Relaxed structures from a DFT study of an O vacancy near the interface of Al2O3 on Al0.25Ga0.75N(0001)

They can include metastable forms and reference structures, such as a clean host or a free molecule. Learned potentials proposed many of the starting structures, and made any amorphous part.

A periodic cell (Al71Ga56H4N75O78, charge +1, net moment 1 μB), relaxed in HSE06:
284
Lattice="11.4785 0 0 -0.4415 11.47 0 -0.3357 -0.4538 23.5157" pbc="T T T"
N 3.471 0.87 0.01
N 5.55 3.172 0.038
N 0.779 10.073 0.048
N 2.508 3.986 0.127
N 10.928 4.783 0.13
N 7.812 5.485 0.073
N 0.337 1.672 0.206
N 8.699 2.394 0.172
N 4.686 6.278 0.213
N 6.887 8.582 0.196
N 3.916 9.316 0.249
N 6.512 0.155 0.324
N 1.712 7.069 0.287
N 10.008 7.84 0.336
N 9.094 10.912 0.327
Al 5.151 1.448 0.73
Ga 2.163 2.165 0.73
Ga 7.323 3.71 0.702
Ga 10.457 2.994 0.766
Ga 4.295 4.453 0.78
Ga 1.201 5.244 0.816
Ga 9.546 5.991 0.817
Ga 6.512 6.755 0.793
Ga 2.54 10.612 0.76
Ga 10.937 11.327 0.805
Al 8.262 0.709 0.889
Al 3.461 7.562 0.857
Ga 0.33 8.34 0.853
Ga 8.636 9.089 0.908
Al 5.634 9.829 0.865
N 5.153 1.389 2.673
N 2.138 2.161 2.703
N 10.5 2.962 2.715
N 7.378 3.72 2.694
N 4.298 4.483 2.734
N 6.503 6.791 2.744
N 3.381 7.552 2.74
N 5.638 9.883 2.749
N 2.533 10.661 2.72
N 10.933 11.362 2.748
N 8.225 0.675 2.764
N 1.223 5.294 2.766
N 9.593 6.005 2.768
N 0.375 8.299 2.794
N 8.704 9.084 2.821
Al 6.485 0.176 3.338
Al 3.427 0.923 3.338
Ga 5.621 3.187 3.327
Ga 0.351 1.688 3.356
Ga 8.718 2.469 3.355
Ga 2.533 3.967 3.351
Ga 10.933 4.74 3.385
Ga 7.814 5.497 3.364
Ga 4.735 6.276 3.36
Al 1.665 7.037 3.379
Ga 10.051 7.8 3.384
Ga 6.933 8.573 3.409
Ga 3.849 9.358 3.35
Ga 0.792 10.107 3.397
Ga 9.149 10.883 3.393
N 6.514 0.174 5.239
N 3.399 0.893 5.257
N 0.309 1.718 5.316
N 8.777 2.473 5.314
N 5.638 3.211 5.285
N 2.538 3.972 5.304
N 10.922 4.702 5.345
N 7.805 5.54 5.316
N 4.787 6.309 5.318
N 1.659 7.03 5.278
N 10.03 7.834 5.336
N 3.832 9.38 5.301
N 0.82 10.121 5.343
N 9.168 10.835 5.345
N 6.981 8.557 5.359
Ga 8.28 0.676 5.916
Ga 5.172 1.425 5.897
Ga 2.093 2.189 5.946
Al 10.499 2.954 5.945
Ga 7.411 3.73 5.916
Ga 4.314 4.502 5.896
Ga 9.6 6.022 5.92
Al 6.525 6.802 5.911
Ga 3.422 7.576 5.919
Ga 0.344 8.322 5.936
Al 8.73 9.082 5.927
Ga 5.625 9.864 5.908
Al 2.546 10.626 5.921
Ga 11.386 -0.086 5.957
Ga 1.217 5.249 5.951
N 4.274 4.494 7.843
N 6.538 6.806 7.802
N 8.758 9.1 7.826
N 2.574 10.605 7.823
N -0.049 -0.051 7.916
N 8.289 0.706 7.875
N 5.17 1.447 7.85
N 2.069 2.23 7.932
N 10.503 2.905 7.86
N 7.444 3.703 7.872
N 1.255 5.225 7.932
N 9.625 6.011 7.864
N 3.434 7.618 7.877
N 0.358 8.312 7.889
N 5.588 9.873 7.857
Ga 5.638 3.236 8.435
Ga 4.764 6.298 8.414
Ga 6.965 8.619 8.429
Ga 6.51 0.187 8.487
Ga 3.41 0.917 8.495
Al 0.337 1.691 8.529
Al 8.751 2.446 8.452
Al 2.576 3.977 8.485
Ga 10.914 4.72 8.502
Ga 7.849 5.526 8.464
Ga 1.683 7.046 8.516
Ga 10.066 7.794 8.494
Al 3.863 9.377 8.464
Ga 0.817 10.093 8.527
Ga 9.201 10.891 8.485
N 8.781 2.465 10.339
N 4.785 6.279 10.339
N 6.479 0.2 10.447
N 5.63 3.276 10.379
N 2.659 3.993 10.414
N 7.83 5.548 10.42
N 10.078 7.766 10.444
N 6.952 8.704 10.369
N 3.868 9.413 10.366
N 9.232 10.897 10.433
N 3.401 0.887 10.471
N 0.324 1.692 10.488
N 10.882 4.701 10.479
N 1.706 7.018 10.505
N 0.868 10.048 10.496
Ga 7.433 3.727 10.914
Ga 1.228 5.198 10.934
Ga 6.521 6.876 10.949
Ga 5.162 1.51 11.002
Ga 2.119 2.217 11.011
Al 10.457 2.93 11.019
Al 4.406 4.562 10.981
Ga 3.512 7.6 10.965
Ga 8.767 9.12 10.965
Al 5.607 9.912 10.983
Ga 8.291 0.683 11.058
Ga 0.354 8.261 11.14
Al 2.571 10.6 11.105
Ga -0.041 -0.173 11.157
Ga 9.556 6.025 11.16
H 8.283 0.689 12.598
O 6.626 7.36 12.721
O 5.349 9.923 12.732
O 4.845 2.023 12.835
O 7.42 3.457 12.772
O 4.768 4.753 12.756
O 1.048 4.967 12.789
O 3.926 7.498 12.768
O 9.104 8.999 12.79
O 10.43 2.951 12.851
O 2.615 10.791 12.906
O 1.976 2.38 12.967
O 9.05 6.165 13.025
O 0.251 7.899 13.043
O -0.21 10.776 12.971
Al 8.171 7.724 13.532
Al 0.591 3.393 13.556
Al 5.768 3.406 13.624
Al 5.355 8.318 13.688
Al 8.807 2.93 13.816
Al 4.059 6.055 13.768
Al 0.87 6.415 13.828
Al 4.187 10.751 13.841
Al 10.606 9.262 13.901
Al 3.44 2.117 13.95
Al 1.171 11.152 14.185
O 8.745 1.333 14.622
O 2.479 6.186 14.62
O 6.968 8.584 14.75
O 5.593 0.426 14.81
Al 9.365 5.864 14.786
O 4.242 3.469 14.86
O -0.293 5.71 14.884
O 5.152 6.761 14.922
O 4.253 9.311 14.875
O 3.162 0.67 14.977
O 9.473 7.692 15.033
O 9.476 10.24 15.049
O 0.484 0.793 15.08
O 6.867 2.975 15.07
O 9.327 4.039 15.112
O 0.703 9.662 15.107
Al 10.2 0.468 15.239
O 0.662 3.319 15.305
Al 7.109 1.082 15.43
O 7.586 5.827 15.606
Al 8.061 9.533 15.834
Al 6.547 7.251 16.015
Al 10.925 4.443 16.112
Al 7.431 4.169 16.293
Al 2.591 6.576 16.344
Al 4.548 0.773 16.353
O 7.307 11.012 16.402
Al 0.553 1.909 16.565
Al 4.283 3.873 16.601
Al 4.104 9.044 16.575
O 10.307 1.307 16.767
O 1.178 7.401 16.808
Al 0.701 9.061 16.757
O 6.191 1.365 17.011
O 9.864 5.757 16.963
Al 9.554 7.509 17.005
O 7.906 8.176 17.009
O 3.802 2.263 17.148
O 3.138 5.137 17.226
O 5.353 7.939 17.235
O 5.87 4.411 17.264
O 10.509 8.962 17.333
O 3.983 10.675 17.289
O -0.198 3.428 17.538
O 8.522 3.733 17.656
Al 7.167 0.28 17.922
O 1.489 1.307 17.991
Al 9.595 2.369 17.971
O 1.508 9.758 18.245
Al 9.071 5.266 18.624
O 8.473 1.12 18.653
Al 3.251 2.216 18.835
Al 5.036 7.569 18.943
O 9.659 7.152 18.952
Al 1.501 -0.127 19.066
Al 5.838 4.539 19.114
Al 10.183 9.239 19.069
O 5.872 10.729 19.086
O 2.083 3.579 19.197
O 3.679 8.712 19.155
Al 4.063 10.559 19.209
O -0.664 10.934 19.235
Al 0.258 3.38 19.343
Al 2.861 5.216 19.255
O 4.583 5.906 19.265
O 1.59 6.506 19.349
O 8.614 10.076 19.288
O 3.367 0.493 19.448
Al 1.878 8.332 19.443
O 10.54 2.078 19.48
O 4.758 3.165 19.545
O 10.62 4.849 19.524
Al 9.818 0.41 19.602
O 7.497 5.109 19.579
Al -0.238 6.585 19.756
O 6.437 8.032 19.828
Al 7.042 9.628 19.768
O 0.089 8.434 19.935
O 1.582 -0.391 20.997
O 6.689 2.003 21.232
O 0.524 3.531 21.22
O 3.011 5.021 21.173
O 3.952 10.487 21.163
O 9.261 0.54 21.317
O 2.025 8.541 21.289
O 3.365 2.175 21.415
Al 5.191 2.834 21.441
O 5.752 4.677 21.392
Al 3.155 0.344 21.547
O 8.905 3.766 21.486
Al 7.554 5.036 21.542
O 10.772 6.286 21.493
O 7.178 9.677 21.532
O 7.967 6.835 21.612
O 4.773 7.535 21.585
O 9.977 9.181 21.591
Al 0.466 9.49 21.614
Al 10.565 4.455 21.738
Al 8.298 2.041 21.801
Al 2.212 3.537 21.766
Al 6.575 7.985 21.774
Al 4.424 5.796 21.871
Al 3.62 8.892 21.902
Al 9.573 7.455 22.032
Al 8.709 10.39 22.024
H -0.009 1.2 22.703
H 6.213 -0.324 22.817
H 1.348 6.637 22.784

A periodic cell (Al71Ga56H4N75O78), relaxed in HSE06:
284
Lattice="11.4785 0 0 -0.4415 11.47 0 -0.3357 -0.4538 23.5157" pbc="T T T"
N 3.464 0.868 -0.002
N 5.547 3.163 0.033
N 0.779 10.069 0.048
N 2.509 3.986 0.106
N 10.925 4.778 0.118
N 7.809 5.476 0.069
N 0.334 1.668 0.199
N 8.7 2.385 0.162
N 4.678 6.272 0.196
N 6.89 8.577 0.19
N 3.917 9.313 0.239
N 6.511 0.15 0.318
N 1.709 7.067 0.283
N 10.007 7.83 0.34
N 9.09 10.905 0.331
Al 5.146 1.442 0.719
Ga 2.162 2.166 0.714
Ga 7.321 3.701 0.69
Ga 2.542 10.609 0.75
Ga 10.455 2.991 0.757
Ga 4.294 4.45 0.765
Ga 1.2 5.24 0.801
Ga 9.543 5.983 0.811
Ga 6.506 6.749 0.778
Al 3.461 7.561 0.845
Ga 10.936 11.323 0.799
Al 8.26 0.704 0.885
Ga 0.329 8.338 0.852
Ga 8.635 9.081 0.906
Al 5.634 9.823 0.855
N 5.152 1.388 2.667
N 2.138 2.164 2.693
N 10.5 2.963 2.708
N 7.379 3.719 2.688
N 4.298 4.484 2.724
N 6.503 6.791 2.735
N 3.383 7.554 2.732
N 5.64 9.884 2.743
N 2.534 10.663 2.713
N 10.934 11.364 2.745
N 8.225 0.676 2.761
N 1.224 5.295 2.755
N 9.594 6.004 2.764
N 0.376 8.301 2.793
N 8.706 9.084 2.821
Al 6.485 0.177 3.334
Al 3.426 0.926 3.332
Ga 5.62 3.187 3.32
Ga 2.534 3.97 3.344
Ga 3.85 9.361 3.345
Ga 0.353 1.691 3.352
Ga 8.72 2.47 3.352
Ga 10.936 4.741 3.381
Ga 7.814 5.497 3.358
Ga 4.735 6.277 3.354
Al 1.667 7.039 3.373
Ga 10.052 7.799 3.381
Ga 6.933 8.573 3.403
Ga 0.794 10.11 3.395
Ga 9.15 10.884 3.391
N 6.516 0.181 5.236
N 3.399 0.901 5.253
N 0.311 1.725 5.312
N 8.781 2.479 5.31
N 5.639 3.217 5.278
N 2.541 3.98 5.296
N 10.926 4.71 5.34
N 7.809 5.546 5.312
N 4.79 6.316 5.311
N 1.663 7.037 5.271
N 10.034 7.838 5.332
N 3.834 9.389 5.296
N 0.823 10.129 5.341
N 9.171 10.842 5.344
N 6.984 8.564 5.354
Ga 8.283 0.684 5.918
Ga 5.172 1.432 5.898
Ga 2.095 2.2 5.949
Al 10.504 2.963 5.946
Ga 7.413 3.735 5.914
Ga 4.315 4.509 5.896
Ga 9.605 6.027 5.924
Al 6.528 6.808 5.907
Ga 3.425 7.585 5.918
Ga 0.348 8.329 5.936
Al 8.735 9.088 5.926
Ga 5.628 9.871 5.908
Al 2.549 10.636 5.924
Ga 11.391 -0.077 5.961
Ga 1.222 5.258 5.952
N 5.168 1.457 7.85
N 4.278 4.506 7.84
N 6.544 6.816 7.794
N 8.768 9.108 7.822
N 2.577 10.621 7.826
N -0.042 -0.037 7.92
N 8.294 0.719 7.877
N 2.07 2.249 7.929
N 10.51 2.921 7.859
N 7.448 3.71 7.865
N 1.264 5.243 7.926
N 9.634 6.02 7.867
N 3.442 7.634 7.871
N 0.363 8.326 7.884
N 5.595 9.887 7.855
Ga 5.641 3.247 8.438
Ga 4.77 6.312 8.415
Ga 6.974 8.63 8.426
Ga 6.512 0.203 8.493
Ga 3.404 0.937 8.509
Al 0.342 1.708 8.54
Al 8.761 2.463 8.457
Al 2.577 3.996 8.499
Ga 10.932 4.733 8.518
Ga 7.854 5.533 8.461
Ga 1.69 7.065 8.522
Ga 10.077 7.804 8.504
Al 3.868 9.392 8.469
Ga 0.822 10.102 8.54
Ga 9.206 10.901 8.486
N 8.796 2.489 10.342
N 4.796 6.297 10.335
N 5.635 3.285 10.375
N 2.665 4.024 10.418
N 7.835 5.553 10.408
N 6.966 8.72 10.358
N 3.877 9.437 10.368
N 9.237 10.909 10.431
N 6.481 0.222 10.452
N 3.384 0.918 10.482
N 0.324 1.715 10.491
N 10.912 4.721 10.491
N 1.721 7.059 10.492
N 10.093 7.776 10.453
N 0.872 10.058 10.506
Ga 7.435 3.737 10.926
Ga 6.534 6.889 10.948
Ga 8.301 0.704 11.049
Ga 5.149 1.527 11.016
Al 10.473 2.96 11.046
Al 4.416 4.577 10.983
Ga 1.258 5.256 10.992
Ga 3.523 7.618 10.978
Ga 8.78 9.13 10.974
Al 5.621 9.925 10.98
Ga 2.104 2.266 11.062
Al 2.575 10.624 11.113
Ga -0.033 -0.147 11.151
Ga 9.568 6.025 11.152
Ga 0.369 8.263 11.188
H 8.32 0.721 12.588
O 4.817 4.76 12.742
O 6.664 7.395 12.703
O 5.383 9.926 12.724
O 4.799 2.04 12.838
O 7.407 3.425 12.778
O 1.138 5.139 12.816
O 3.956 7.497 12.768
O 9.141 9.006 12.796
O 10.419 3.03 12.871
O 2.636 10.82 12.911
O 1.92 2.502 12.991
O 8.996 6.128 12.98
O -0.201 10.828 12.96
O 0.262 7.933 13.1
Al 8.211 7.721 13.534
Al 5.749 3.395 13.633
Al 0.544 3.652 13.634
Al 5.384 8.312 13.695
Al 8.799 2.876 13.802
Al 4.094 6.044 13.769
Al 4.211 10.722 13.828
Al 10.663 9.308 13.878
Al 3.381 2.178 13.958
Al 0.884 6.535 14.124
Al 1.62 -0.251 14.194
O 8.719 1.286 14.617
O -0.38 5.381 14.652
Al 9.317 5.753 14.712
O 2.584 6.075 14.651
O 7.014 8.583 14.744
O 5.554 0.423 14.81
O 4.227 3.504 14.855
O 5.222 6.768 14.884
O 4.291 9.303 14.866
O 3.099 0.739 14.992
O 9.511 7.561 14.995
O 0.438 0.78 15.096
O 6.817 2.935 15.079
O 0.734 9.723 15.071
O 9.493 10.193 15.078
O 9.218 3.95 15.168
Al 10.174 0.437 15.263
Al 7.07 1.073 15.434
O 0.686 3.284 15.368
O 7.595 5.803 15.633
Al 8.045 9.543 15.846
O 0.888 7.205 16.03
Al 6.565 7.253 16.015
Al 10.89 4.369 16.126
Al 7.435 4.13 16.285
Al 2.572 6.673 16.337
Al 4.507 0.749 16.354
O 7.307 11.019 16.405
Al 0.541 1.87 16.569
Al 4.243 3.896 16.593
Al 0.807 8.907 16.614
Al 3.968 8.932 16.551
O 10.277 1.277 16.79
Al 9.61 7.454 16.886
O 6.159 1.336 17.023
O 9.932 5.704 16.953
O 7.976 8.168 16.988
O 3.79 2.272 17.146
O 3.092 5.153 17.244
O 5.388 7.962 17.226
O 5.853 4.399 17.254
O 10.635 8.83 17.296
O 3.952 10.634 17.278
O -0.238 3.38 17.57
O 8.505 3.716 17.689
Al 7.151 0.268 17.925
O 1.492 1.272 17.984
Al 9.581 2.347 17.997
O 1.502 9.65 18.204
Al 9.073 5.259 18.621
O 8.461 1.09 18.675
Al 3.243 2.199 18.828
O 9.663 7.111 18.937
Al 5.04 7.563 18.907
Al 1.51 -0.19 19.014
Al 10.215 9.191 18.986
Al 5.83 4.531 19.091
O 5.885 10.696 19.084
O 2.071 3.564 19.202
Al 2.845 5.22 19.169
O 1.551 6.535 19.2
O 3.702 8.706 19.238
Al 4.076 10.535 19.176
O -0.657 10.894 19.173
O 4.579 5.901 19.261
O 8.641 10.021 19.255
O 3.366 0.463 19.433
Al 0.247 3.342 19.354
O 10.535 2.035 19.504
O 4.761 3.149 19.545
Al 1.895 8.333 19.463
Al 9.825 0.359 19.586
O 10.614 4.822 19.553
O 7.487 5.1 19.582
Al -0.257 6.576 19.75
Al 7.064 9.584 19.74
O 6.441 7.996 19.822
O 0.08 8.421 19.956
O 1.14 11.037 20.966
O 2.973 5.05 21.136
O 6.688 1.984 21.233
O 0.515 3.502 21.226
O 3.955 10.492 21.175
O 9.263 0.507 21.307
O 2.02 8.503 21.304
O 3.357 2.167 21.398
Al 5.191 2.821 21.421
O 5.738 4.663 21.398
Al 3.148 0.329 21.521
O 8.896 3.749 21.483
Al 7.544 5.022 21.528
O 10.782 6.279 21.496
O 7.191 9.652 21.509
O 7.973 6.818 21.615
O 4.782 7.527 21.599
O 9.98 9.168 21.626
Al 0.452 9.465 21.609
Al 2.211 3.542 21.734
Al 10.558 4.444 21.717
Al 8.303 2.018 21.784
Al 4.407 5.792 21.841
Al 6.577 7.968 21.76
Al 3.627 8.887 21.881
Al 9.575 7.443 22.034
Al 8.708 10.369 22.028
H -0.015 1.199 22.696
H 6.207 -0.326 22.81
H 1.347 6.641 22.781

A periodic cell (Al71Ga56H4N75O78), relaxed in HSE06:
284
Lattice="11.4785 0 0 -0.4415 11.47 0 -0.3357 -0.4538 23.5157" pbc="T T T"
N 3.471 0.877 0.012
N 5.551 3.173 0.043
N 2.51 3.99 0.112
N 10.929 4.786 0.122
N 7.815 5.487 0.074
N 0.78 10.078 0.057
N 0.337 1.675 0.205
N 8.702 2.397 0.172
N 4.685 6.277 0.208
N 6.894 8.583 0.199
N 3.922 9.321 0.246
N 6.515 0.158 0.326
N 1.714 7.073 0.285
N 10.013 7.838 0.34
N 9.093 10.915 0.331
Al 5.152 1.45 0.727
Ga 2.165 2.171 0.72
Ga 7.323 3.713 0.696
Ga 10.459 2.999 0.761
Ga 4.295 4.455 0.77
Ga 1.204 5.246 0.804
Ga 9.547 5.992 0.813
Ga 6.512 6.756 0.785
Al 3.466 7.568 0.847
Ga 2.546 10.615 0.754
Ga 10.937 11.33 0.803
Al 8.263 0.712 0.888
Ga 0.334 8.344 0.853
Ga 8.64 9.09 0.906
Al 5.638 9.83 0.86
N 5.155 1.391 2.674
N 2.14 2.165 2.7
N 10.502 2.965 2.712
N 7.38 3.722 2.694
N 4.299 4.485 2.73
N 6.505 6.793 2.741
N 3.384 7.556 2.736
N 5.642 9.887 2.749
N 2.536 10.665 2.719
N 10.935 11.366 2.749
N 8.227 0.679 2.766
N 1.226 5.297 2.759
N 9.596 6.007 2.768
N 0.379 8.302 2.795
N 8.708 9.087 2.822
Al 6.487 0.179 3.337
Al 3.428 0.927 3.335
Ga 5.622 3.189 3.323
Ga 2.535 3.971 3.347
Ga 3.852 9.362 3.346
Ga 0.354 1.692 3.354
Ga 8.721 2.473 3.354
Ga 10.937 4.743 3.382
Ga 7.816 5.499 3.361
Ga 4.736 6.278 3.355
Al 1.669 7.039 3.374
Ga 10.054 7.802 3.382
Ga 6.936 8.575 3.405
Ga 0.796 10.111 3.396
Ga 9.151 10.886 3.392
N 6.516 0.178 5.239
N 3.4 0.896 5.256
N 0.311 1.721 5.315
N 8.78 2.476 5.314
N 5.64 3.214 5.282
N 2.541 3.975 5.301
N 10.925 4.705 5.343
N 7.808 5.543 5.315
N 4.789 6.312 5.314
N 1.662 7.032 5.274
N 10.033 7.835 5.334
N 3.834 9.384 5.298
N 0.823 10.125 5.343
N 9.171 10.839 5.345
N 6.984 8.561 5.357
Ga 8.283 0.68 5.919
Ga 5.173 1.429 5.899
Ga 2.095 2.192 5.948
Al 10.502 2.957 5.947
Ga 7.412 3.733 5.917
Ga 4.316 4.505 5.896
Ga 9.603 6.024 5.92
Al 6.527 6.804 5.909
Ga 3.425 7.58 5.918
Ga 0.348 8.325 5.935
Al 8.734 9.085 5.926
Ga 5.627 9.867 5.909
Al 2.549 10.63 5.922
Ga 11.389 -0.082 5.96
Ga 1.221 5.252 5.952
N 4.276 4.498 7.84
N 6.54 6.808 7.797
N 8.764 9.102 7.822
N 2.577 10.609 7.824
N -0.044 -0.048 7.918
N 8.292 0.709 7.877
N 5.17 1.451 7.852
N 2.07 2.233 7.932
N 10.506 2.909 7.861
N 7.445 3.704 7.87
N 1.259 5.229 7.93
N 9.629 6.012 7.863
N 3.439 7.623 7.873
N 0.362 8.316 7.885
N 5.591 9.878 7.856
Ga 5.638 3.241 8.443
Ga 4.766 6.301 8.418
Ga 6.97 8.622 8.426
Ga 6.511 0.193 8.493
Ga 3.41 0.921 8.505
Al 0.34 1.693 8.539
Al 8.754 2.451 8.457
Al 2.579 3.979 8.49
Ga 10.92 4.723 8.51
Ga 7.851 5.527 8.465
Ga 1.689 7.052 8.518
Ga 10.071 7.795 8.496
Al 3.866 9.379 8.469
Ga 0.821 10.095 8.535
Ga 9.205 10.893 8.489
N 8.784 2.473 10.341
N 4.788 6.283 10.339
N 5.628 3.282 10.384
N 2.664 3.995 10.411
N 7.831 5.547 10.414
N 10.085 7.765 10.441
N 6.959 8.707 10.358
N 3.873 9.416 10.367
N 9.236 10.898 10.434
N 6.479 0.208 10.451
N 3.396 0.893 10.478
N 0.323 1.694 10.494
N 10.891 4.705 10.484
N 1.713 7.027 10.495
N 0.873 10.047 10.5
Ga 7.43 3.73 10.925
Ga 1.242 5.21 10.94
Ga 5.156 1.517 11.018
Ga 2.115 2.227 11.036
Al 10.462 2.937 11.031
Al 4.405 4.57 11
Ga 6.524 6.879 10.95
Ga 3.517 7.602 10.981
Ga 8.772 9.118 10.969
Al 5.615 9.912 10.982
Ga 8.296 0.688 11.057
Al 2.576 10.603 11.117
Ga -0.036 -0.176 11.172
Ga 9.557 6.025 11.165
Ga 0.36 8.257 11.154
H 8.303 0.701 12.595
O 6.639 7.377 12.707
O 5.374 9.915 12.722
O 4.814 2.042 12.838
O 7.402 3.444 12.776
O 4.758 4.771 12.769
O 1.115 4.995 12.783
O 3.92 7.491 12.778
O 9.122 8.986 12.783
O 10.422 2.977 12.859
O 2.633 10.793 12.915
O 1.95 2.402 12.976
O 9.018 6.143 13.008
O 0.258 7.882 13.046
O -0.197 10.759 12.973
Al 8.183 7.719 13.533
Al 5.74 3.416 13.638
Al 0.579 3.461 13.58
Al 5.369 8.304 13.704
Al 8.79 2.905 13.815
Al 4.03 6.064 13.816
Al 4.21 10.717 13.838
Al 0.877 6.417 13.878
Al 10.619 9.233 13.919
Al 3.41 2.124 13.968
Al 1.169 11.143 14.21
O 8.721 1.309 14.618
O -0.345 5.546 14.748
O 2.466 6.191 14.677
O 7.008 8.575 14.746
O 5.561 0.432 14.802
Al 9.338 5.817 14.769
O 4.206 3.492 14.861
O 5.19 6.767 14.901
O 4.299 9.304 14.869
O 3.115 0.688 15
O 9.547 7.653 14.997
O 9.469 10.218 15.042
O 0.455 0.76 15.096
O 6.83 2.956 15.072
O 9.267 3.99 15.139
O 0.715 9.637 15.102
Al 10.174 0.445 15.255
O 0.666 3.284 15.325
Al 7.079 1.074 15.432
O 7.582 5.818 15.583
Al 8.066 9.526 15.855
Al 6.563 7.258 16.024
Al 10.921 4.418 16.112
Al 7.432 4.159 16.274
Al 4.516 0.737 16.364
Al 2.48 6.712 16.424
O 7.315 11.011 16.405
Al 3.957 8.909 16.546
Al 0.54 1.88 16.567
Al 4.233 3.905 16.602
O 0.818 7.213 16.648
Al 0.746 8.962 16.735
O 10.284 1.296 16.777
O 9.854 5.723 16.92
Al 9.672 7.503 16.943
O 6.167 1.337 17.016
O 7.985 8.141 16.985
O 3.795 2.271 17.148
O 5.852 4.416 17.245
O 5.4 7.975 17.234
O 3.085 5.16 17.253
O 10.528 9.015 17.316
O 3.954 10.629 17.281
O -0.215 3.41 17.545
O 8.498 3.726 17.67
Al 7.159 0.268 17.921
O 1.482 1.288 17.991
Al 9.578 2.366 17.978
O 1.502 9.705 18.263
Al 9.074 5.277 18.598
O 8.461 1.109 18.664
Al 3.255 2.212 18.834
O 9.701 7.14 18.91
Al 5.044 7.577 18.91
Al 10.201 9.245 19.039
Al 1.506 -0.151 19.056
Al 5.84 4.547 19.084
O 5.876 10.721 19.091
O 2.081 3.569 19.215
Al 2.862 5.225 19.197
Al 4.065 10.544 19.17
Al 0.252 3.369 19.34
O 4.594 5.912 19.268
O 1.593 6.53 19.314
O 3.705 8.714 19.259
O 8.624 10.063 19.302
O -0.66 10.938 19.25
O 3.368 0.483 19.443
O 10.524 2.076 19.49
O 4.771 3.167 19.544
O 10.62 4.846 19.525
Al 1.9 8.34 19.482
Al 9.814 0.404 19.605
O 7.497 5.119 19.573
Al -0.23 6.59 19.741
O 6.439 8.02 19.836
Al 7.044 9.616 19.765
O 0.084 8.44 19.96
O 1.59 -0.4 21
O 6.69 2 21.241
O 0.518 3.522 21.221
O 3.004 5.035 21.157
O 3.962 10.507 21.184
O 9.261 0.539 21.324
O 2.02 8.532 21.323
O 3.372 2.177 21.41
Al 5.195 2.839 21.423
O 5.754 4.676 21.405
Al 3.163 0.343 21.538
O 8.902 3.767 21.486
Al 7.553 5.039 21.525
O 10.777 6.287 21.486
O 7.178 9.674 21.533
O 7.976 6.834 21.615
O 4.785 7.535 21.613
O 9.978 9.182 21.622
Al 0.46 9.489 21.617
Al 2.215 3.544 21.738
Al 10.563 4.458 21.721
Al 8.301 2.041 21.798
Al 6.578 7.981 21.768
Al 4.422 5.799 21.854
Al 3.633 8.9 21.886
Al 9.581 7.455 22.033
Al 8.707 10.387 22.025
H -0.01 1.203 22.702
H 6.21 -0.321 22.818
H 1.352 6.647 22.782
